Relaxed structures from a DFT study of interstitial H near the interface of monoclinic HfO2(001) on amorphous SiO2

They can include metastable forms and reference structures, such as a clean host or a free molecule. Learned potentials proposed many of the starting structures, and made any amorphous part.

A periodic cell (HHf100O356Si78, charge +1), relaxed in HSE06:
535
Lattice="11.5873 11.5557 0 -11.3424 11.5557 0 0 0 26.6217" pbc="T T T"
O -0.996 1.823 0.111
O 0.519 4.086 0.057
O 2.906 8.675 0.057
O -3.511 8.837 0.102
O 7.899 8.83 0.093
O -8.018 11.332 0.097
O 3.512 11.329 0.08
O -0.818 13.374 0.11
O 0.66 15.638 0.065
O 2.984 20.217 0.088
O 1.221 6.754 0.23
O 1.285 18.306 0.213
O -5.176 15.711 0.318
O 6.29 15.767 0.319
O -1.825 5.305 0.522
O 0.614 9.314 0.517
O -8.572 13.859 0.52
O 2.921 13.854 0.531
O -1.705 16.853 0.528
O 0.694 20.876 0.511
O 7.498 11.734 0.634
O -3.877 11.814 0.618
O -6.014 7.047 0.749
O 5.432 7.055 0.734
Hf -5.768 11.411 0.673
Hf 5.599 11.528 0.95
Hf 3.669 18.373 0.946
Hf 3.523 6.776 0.952
Hf -1.461 9.017 0.976
Hf -1.337 20.57 0.988
Hf 0.765 2.232 1.223
Hf 0.918 13.795 1.232
Hf -3.688 4.5 1.257
Hf -3.575 16.031 1.26
Hf -2.209 12.342 1.406
Hf 9.193 12.328 1.395
Hf -6.612 14.745 1.393
Hf 4.855 14.828 1.399
Hf 0.134 5.591 1.589
Hf -9.061 10.113 1.559
Hf 2.402 10.102 1.55
Hf 0.257 17.145 1.592
Hf -4.641 8.006 1.675
Hf 6.813 7.964 1.692
O 3.629 4.907 1.757
O -10.156 11.877 1.782
O 1.343 11.876 1.78
O -3.017 14.233 1.817
O 8.401 14.225 1.802
O 3.732 16.489 1.757
O -5.607 9.743 1.891
O 5.857 9.716 1.872
O -0.823 7.359 2.009
O -0.714 18.911 2.008
O -1.318 10.691 2.4
O 10.106 10.701 2.393
O -5.868 13.002 2.363
O 5.602 13.023 2.375
O 0.911 3.779 2.544
O -3.719 6.173 2.465
O -3.605 17.718 2.467
O -8.184 8.368 2.565
O 3.283 8.379 2.552
O 1.041 15.336 2.553
O -0.659 1.751 2.736
O -2.841 8.672 2.716
O 8.613 8.667 2.713
O 3.935 11.014 2.717
O -0.507 13.302 2.741
O 1.694 6.274 2.817
O -7.615 10.965 2.79
O -5.03 15.565 2.833
O 6.426 15.577 2.833
O 1.792 17.834 2.831
O -1.137 5.119 3.221
O -7.79 14.414 3.227
O 3.696 14.435 3.239
O -1.016 16.673 3.229
O 1.279 9.755 3.278
O -3.189 12.109 3.281
O 8.238 12.114 3.277
O 1.358 21.3 3.267
O -5.577 7.588 3.485
O 5.877 7.577 3.491
Hf 2.627 4.617 3.7
Hf -1.967 6.974 3.713
Hf 4.837 9.346 3.747
Hf -6.627 9.357 3.75
Hf -11.132 11.57 3.656
Hf 0.336 11.562 3.661
Hf -4.19 13.838 3.694
Hf 7.29 13.872 3.719
Hf 2.736 16.191 3.715
Hf -1.847 18.526 3.718
Hf -7.371 12.613 4.035
Hf 1.771 7.931 4.138
Hf -2.796 10.3 4.106
Hf 8.664 10.301 4.103
Hf 4.077 12.635 4.068
Hf 1.889 19.5 4.135
Hf -0.592 3.357 4.16
Hf -5.148 5.705 4.184
Hf -0.483 14.912 4.165
Hf -5.023 17.231 4.19
O 6.648 10.034 4.45
O 2.066 12.35 4.413
O -9.408 12.353 4.409
O -2.598 3.049 4.507
O 4.325 5.386 4.484
O -4.806 10.03 4.462
O -2.484 14.593 4.512
O 4.447 16.954 4.481
O -0.233 7.563 4.565
O -0.118 19.117 4.568
O -0.914 10.559 5.046
O 10.54 10.566 5.041
O -5.477 12.876 5.036
O 5.981 12.889 5.035
O 1.315 3.644 5.101
O -3.243 5.94 5.118
O 1.433 15.197 5.107
O -3.121 17.491 5.12
O -7.822 8.259 5.157
O 3.648 8.257 5.151
O -0.309 1.477 5.335
O -7.081 10.728 5.35
O 4.37 10.731 5.329
O -0.183 13.025 5.338
O 2.072 6.084 5.413
O -2.504 8.39 5.371
O -4.732 15.34 5.391
O 6.741 15.342 5.391
O 2.193 17.635 5.416
O -2.39 19.949 5.367
O 1.367 8.97 5.919
O -3.181 11.302 5.923
O 8.275 11.308 5.916
O -7.744 13.604 5.901
O 3.716 13.607 5.918
O 1.485 20.533 5.918
O -0.96 4.391 5.953
O -5.505 6.602 6.049
O 5.959 6.595 6.049
O -0.841 15.941 5.959
Hf 1.598 1.741 6.289
Hf -0.609 8.623 6.349
Hf -5.18 10.964 6.301
Hf 6.28 10.966 6.295
Hf 1.709 13.3 6.302
Hf -0.489 20.179 6.347
Hf -2.973 4.068 6.358
Hf 3.932 6.358 6.382
Hf -2.857 15.612 6.356
Hf 4.053 17.92 6.382
Hf -8.356 9.66 6.749
Hf 3.105 9.659 6.748
Hf -1.438 11.977 6.719
Hf 10.026 11.98 6.714
Hf -6.022 14.31 6.724
Hf 5.448 14.32 6.732
Hf 0.778 5.07 6.795
Hf -3.761 7.356 6.798
Hf 0.897 16.627 6.799
Hf -3.641 18.907 6.796
O -9.325 11.449 7.04
O 2.136 11.448 7.038
O 4.37 4.536 7.143
O -4.744 9.129 7.105
O 6.714 9.129 7.095
O -2.368 13.793 7.136
O 9.092 13.797 7.129
O 4.493 16.096 7.144
O -0.144 6.86 7.238
O -0.025 18.416 7.237
O -0.584 10.28 7.644
O -0.465 21.837 7.64
O 1.652 3.355 7.712
O -5.133 12.606 7.659
O 6.33 12.607 7.655
O 1.773 14.911 7.717
O -2.89 5.659 7.771
O -7.463 7.962 7.766
O 4.001 7.961 7.761
O -2.77 17.213 7.77
O 0.103 1.29 7.945
O -6.678 10.519 7.932
O 4.785 10.523 7.921
O 2.453 5.916 8.039
O -2.107 8.194 8.032
O 0.228 12.847 7.95
O -4.318 15.179 7.996
O 7.145 15.183 7.995
O 2.573 17.473 8.04
O -1.988 19.75 8.028
O 2.012 9.304 8.506
O -2.514 11.637 8.519
O 8.948 11.639 8.512
O -7.061 13.988 8.537
O 4.41 13.994 8.542
O 2.132 20.859 8.506
O -0.308 4.709 8.615
O -0.186 16.266 8.62
O -4.796 7.037 8.678
O 6.668 7.038 8.676
Hf -5.796 8.809 8.945
Hf 5.668 8.809 8.939
Hf -10.375 11.116 8.876
Hf 1.089 11.114 8.88
Hf -3.431 13.428 8.909
Hf 8.035 13.429 8.906
Hf 3.326 4.208 8.979
Hf 3.448 15.767 8.981
Hf -1.231 6.513 9.073
Hf -1.112 18.07 9.073
Hf -6.64 12.153 9.29
Hf 4.824 12.155 9.288
Hf 0.16 2.895 9.377
Hf -4.366 5.21 9.446
Hf -2.086 9.831 9.366
Hf 9.378 9.833 9.36
Hf 0.281 14.452 9.383
Hf -4.242 16.764 9.443
Hf 2.492 7.554 9.459
Hf 2.613 19.113 9.46
O -4.072 9.537 9.73
O 7.39 9.541 9.722
O -8.636 11.816 9.664
O 2.828 11.82 9.661
O -1.827 2.438 9.866
O 0.531 7.099 9.925
O -1.705 13.994 9.871
O -6.246 16.448 9.863
O 5.218 16.449 9.865
O 0.652 18.657 9.924
O -0.206 10.136 10.202
O -0.086 21.694 10.197
O 2.022 3.183 10.305
O -4.754 12.401 10.256
O 6.71 12.403 10.252
O 2.145 14.74 10.307
O -2.5 5.378 10.395
O -7.037 7.74 10.39
O 4.429 7.74 10.386
O -2.378 16.933 10.396
O 0.466 0.994 10.546
O -6.325 10.231 10.514
O 5.137 10.232 10.507
O -4.004 14.848 10.535
O 7.462 14.848 10.533
O 2.837 5.603 10.637
O 0.589 12.549 10.551
O 2.958 17.16 10.638
O -1.767 7.915 10.727
O -1.647 19.472 10.724
O 2.113 8.828 11.107
O -2.493 10.951 11.139
O 8.97 10.953 11.132
O -7.025 13.179 11.066
O 4.44 13.176 11.067
O 2.234 20.387 11.108
O -0.212 3.868 11.251
O -0.09 15.424 11.255
O -4.749 6.117 11.512
Hf -9.022 12.766 11.528
Hf 2.443 12.766 11.53
O -4.627 17.673 11.512
Hf -2.247 3.621 11.589
Hf 4.71 5.92 11.632
Hf -4.401 10.457 11.608
Hf 7.062 10.459 11.601
Hf -2.126 15.178 11.592
Hf 4.832 17.479 11.633
Hf 0.117 8.245 11.716
Hf 0.238 19.802 11.713
Hf -0.707 11.531 11.838
Hf 10.756 11.533 11.831
Hf -5.214 13.754 11.8
Hf 6.251 13.756 11.797
Hf -7.609 9.465 11.902
Hf 3.857 9.462 11.898
Hf 1.554 4.592 12.035
Hf 1.677 16.148 12.036
O -8.444 11.138 12.339
O 3.018 11.134 12.334
Hf -3.054 7.028 12.389
O -3.942 8.756 12.373
O 7.521 8.758 12.367
Hf -2.935 18.585 12.389
O -6.333 15.413 12.493
O 5.131 15.413 12.493
O 1.463 6.866 12.576
O 1.584 18.424 12.575
O -0.45 9.831 12.708
O -0.33 21.389 12.703
O 2.542 2.89 12.846
O -1.708 13.204 12.799
O 9.756 13.204 12.794
O 2.664 14.445 12.848
O -4.138 12.225 12.879
O 7.326 12.226 12.876
O -7.46 7.7 12.995
O 4.007 7.698 12.992
O -3.728 14.623 13.044
O 7.736 14.624 13.042
O -2.119 4.941 13.082
O -6.011 10.508 13.086
O 5.454 10.509 13.081
O -10.652 12.204 13.15
O -1.998 16.499 13.085
O -0.982 7.064 13.174
O 0.815 12.204 13.157
O -0.862 18.623 13.172
O 3.285 5.383 13.275
O 3.407 16.941 13.274
Si -7.347 14.663 13.546
Si 4.118 14.663 13.547
Si 2.718 6.877 13.592
O -6.563 13.156 13.597
O 4.902 13.156 13.597
Si -3.095 13.257 13.649
Si 8.369 13.257 13.646
Si 2.838 18.433 13.592
O 0.467 4.772 13.65
O 0.589 16.33 13.65
Si -0.883 5.575 13.936
Si -0.76 17.135 13.935
Si -6.312 11.609 14.236
Si 5.155 11.608 14.233
O 1.602 9.819 14.27
O 1.722 21.374 14.265
O -3.396 6.919 14.361
O -3.281 18.48 14.362
Si -10.643 11.277 14.465
Si 0.825 11.278 14.473
O 2.307 7.404 15.065
O -0.681 11.011 15.062
O 10.781 11.011 15.053
O -7.548 11.057 15.073
O 3.919 11.055 15.069
O -7.452 15.064 15.061
O 4.014 15.067 15.061
O 2.427 18.96 15.065
O -3.146 13.231 15.271
O 8.319 13.231 15.267
O -5.209 11.806 15.385
O 6.258 11.803 15.382
O -1.066 5.367 15.532
Si 1.617 8.796 15.539
O -0.936 16.934 15.532
Si 1.736 20.352 15.536
O -2.497 9.091 15.552
O 8.966 9.092 15.553
O -9.838 11.957 15.716
O 1.633 11.955 15.724
Si -3.241 7.649 15.771
Si -3.122 19.208 15.773
O 0.073 8.641 15.963
Si -1.113 9.761 16.01
O 0.192 20.197 15.957
Si -0.992 21.318 16.005
Si -4.455 12.938 16.237
Si 7.01 12.938 16.233
Si -8.571 11.124 16.302
Si 2.902 11.121 16.304
O -4.698 7.849 16.413
O 6.766 7.864 16.419
O -5.343 14.293 16.436
O 6.121 14.291 16.435
Si -6.736 15.134 16.493
Si 4.728 15.134 16.494
O -9.011 9.596 16.677
O 2.462 9.593 16.679
O 4.776 5.154 16.78
O 4.894 16.708 16.785
O -2.443 6.873 16.978
O -2.327 18.425 16.978
Si -1.218 5.829 17.07
Si -1.095 17.39 17.07
O -1.244 10.308 17.506
O 10.224 10.313 17.5
O -7.805 14.521 17.524
O 3.657 14.516 17.521
O 0.144 6.545 17.564
O -7.94 11.877 17.567
O 3.543 11.872 17.567
O 0.26 18.113 17.576
O -6.894 7.704 17.652
O 4.571 7.703 17.659
O -4.144 12.328 17.698
O 7.323 12.327 17.694
Si -5.384 8.308 17.782
Si 6.079 8.311 17.791
Si 4.192 6.145 17.925
O -5.144 9.893 17.869
O 6.306 9.897 17.896
Si 4.314 17.704 17.929
O 2.613 5.988 18.11
O 2.734 17.553 18.113
O -1.455 4.661 18.211
O -1.325 16.211 18.201
Si -8.271 13.245 18.376
Si 3.204 13.238 18.376
O 1.497 1.714 18.696
Si -4.438 11.075 18.714
Si 7.031 11.083 18.719
O 1.63 13.244 18.697
Si 1.194 6.351 18.765
Si 1.315 17.912 18.772
Si -1.409 10.573 19.073
Si 10.06 10.579 19.067
O -4.815 7.684 19.181
O 6.652 7.677 19.184
O 4.954 5.658 19.263
O 5.077 17.221 19.266
O -3.003 10.688 19.377
O 8.466 10.69 19.374
O -0.599 11.912 19.445
O 10.865 11.921 19.438
O 1.322 7.699 19.626
O 1.439 19.252 19.645
Si -0.76 4.366 19.677
O 0.651 5.162 19.712
O -7.379 13.27 19.704
O 4.097 13.279 19.705
Si -0.629 15.91 19.665
O 0.776 16.713 19.71
Si 0.38 1.463 19.844
Si 0.51 13.004 19.843
O -0.724 9.371 19.922
O -5.528 11.372 19.866
O 5.964 11.404 19.886
O -0.604 20.931 19.916
O -0.459 2.822 19.993
Si 6.135 6.415 20.046
O -0.321 14.368 19.979
Si -5.333 6.429 20.052
O -4.101 5.439 20.317
O -3.976 16.976 20.302
Si 0.721 8.901 20.489
O -9.659 10.107 20.462
O 1.816 10.106 20.451
Si 0.834 20.46 20.498
Si -6.537 12.318 20.687
Si 4.941 12.341 20.698
O -1.678 4.859 20.917
O -1.556 16.386 20.905
O -10.165 12.547 21.196
O 1.307 12.538 21.198
Si -3.144 5.007 21.542
O -5.999 6.825 21.486
O 5.474 6.804 21.486
O -5.521 13.239 21.525
Si -3.022 16.527 21.522
Si -9.284 11.226 21.584
Si 2.196 11.22 21.576
O -7.678 11.524 21.558
O 3.802 11.524 21.555
O 5.933 13.263 21.563
O 0.548 8.463 22.045
O -6.127 15.726 21.979
O 5.352 15.753 22.01
O -3.604 15.117 22.129
O 7.874 15.142 22.143
O 0.641 20.03 22.054
Si -5.104 14.53 22.367
Si 6.375 14.559 22.392
Si 5.031 5.673 22.554
Si 5.161 17.263 22.572
O -3.174 6.187 22.676
O -3.043 17.703 22.663
O -9.785 10.609 23.022
O 1.724 10.587 23.017
O 3.545 5.815 23.106
O 3.669 17.379 23.116
Si 0.745 9.318 23.397
Si 0.838 20.888 23.405
O -5.34 17.36 23.844
O -5.461 5.854 23.861
O -0.686 9.795 23.948
O -5.291 14.023 23.903
O 6.212 14.056 23.936
O -0.607 21.36 23.949
Si -4.063 6.617 23.976
Si -3.936 18.104 23.958
O 7.126 8.127 24.21
O -4.33 8.181 24.24
O -1.175 12.242 24.334
O 10.233 12.253 24.34
O -0.242 2.979 24.426
O 1.713 4.659 24.373
O -0.094 14.534 24.432
O 1.846 16.213 24.375
O -3.174 10.422 24.499
O 8.239 10.418 24.513
Si 3.22 5.168 24.563
O 1.345 8.402 24.59
O -7.824 12.993 24.597
O 3.702 12.995 24.608
Si 3.348 16.734 24.572
O 1.426 19.973 24.6
O -0.741 5.502 24.759
Si -1.643 10.758 24.8
Si 9.784 10.766 24.803
O -0.612 17.058 24.772
Si -6.541 13.983 24.902
Si 4.964 14.01 24.936
O -7.197 15.446 24.946
O 4.277 15.459 24.975
Si 0.331 4.349 25.067
Si 0.467 15.907 25.076
Si -0.388 1.608 25.216
Si -0.22 13.155 25.212
O -3.303 6.044 25.292
Si 7.319 9.331 25.265
Si -4.178 9.417 25.289
H 5.05 9.675 25.326
O -3.184 17.562 25.285
O 5.87 10.084 25.623
O 3.452 6.228 25.701
O -5.509 10.196 25.717
O -10.228 12.636 25.688
O 1.288 12.626 25.672
O 3.555 17.792 25.713
Si -1.769 6.218 25.77
Si -1.653 17.76 25.779
O -1.291 7.715 26.018
Si -8.587 12.657 25.989
Si 2.918 12.666 25.989
O -1.236 19.278 26.015
Si 1.398 8.226 26.186
Si 1.488 19.783 26.194
O -1.476 10.752 26.417
O 9.925 10.758 26.42
O -6.134 13.385 26.373
O 5.352 13.417 26.416
